Relaxed point defects in Zr2Tb4N5 (C2/m)

Each is one defect in a periodic cell, named by the atoms that it adds and removes. Nearby atoms may have rearranged, and its site needn't be the most stable one. Unless it was free, the lattice is the bulk crystal's, which may come from another functional.

O in place of one N atom (N24OTb20Zr10), relaxed in r2SCAN:
55
Lattice="8.0099 0 -5.6678 6.8371 -5.0852 5.4247 -13.6743 0 -10.8493" pbc="T T T"
Tb -2.75 -1.768 -12.412
Zr -5.85 -0.042 -12.204
N 1.171 -5.081 -11.093
N 1.17 -1.604 -11.084
N -1.794 -3.49 -11.039
N -4.78 -1.58 -11.008
N -1.784 -0.009 -11.037
Zr 2.3 -0.001 -9.824
Tb 2.139 -3.322 -9.732
Tb -0.851 -1.751 -9.693
Tb -3.817 -3.319 -9.64
Tb -6.787 -1.767 -9.58
Zr -9.574 0 -9.63
N 3.097 -1.565 -8.359
O 0.137 -3.477 -8.307
N -2.823 -1.565 -8.255
N -5.804 -3.535 -8.21
N -8.774 -1.554 -8.161
Tb 4.092 -3.319 -6.974
Tb -1.864 -3.322 -6.882
Tb 1.125 -1.751 -6.922
Tb -7.792 -3.319 -6.79
Tb -4.825 -1.764 -6.839
Zr -2.025 -0.001 -6.791
N 2.068 -3.49 -5.576
N 5.055 -1.58 -5.606
N 2.058 -0.009 -5.577
N -0.896 -5.081 -5.522
N -3.868 -3.482 -5.473
N -0.895 -1.604 -5.53
N -3.868 -0.001 -5.473
Zr 6.124 -0.042 -4.41
Zr 3.203 -5.083 -4.293
Tb 6.003 -3.326 -4.251
Tb 8.961 -1.76 -4.302
Tb 0.057 -3.319 -4.156
Tb 3.025 -1.768 -4.203
Tb -2.911 -1.764 -4.107
N 9.945 -3.532 -2.934
N 6.974 -1.52 -2.883
N 4.003 -3.532 -2.831
N 1.038 -1.554 -2.786
N -1.932 -3.535 -2.736
Zr 10.746 -5.083 -1.472
Tb 7.946 -3.326 -1.514
Tb 4.988 -1.76 -1.463
Tb 2.015 -3.32 -1.409
Tb -0.949 -1.767 -1.367
Zr -1.125 -5.083 -1.265
Zr 1.838 0 -1.316
N 5.938 -3.496 -0.096
N 0.001 -3.496 -0.002
N 2.969 -1.59 -0.049
Zr 7.064 -5.083 1.168
Tb 3.923 -3.32 1.311
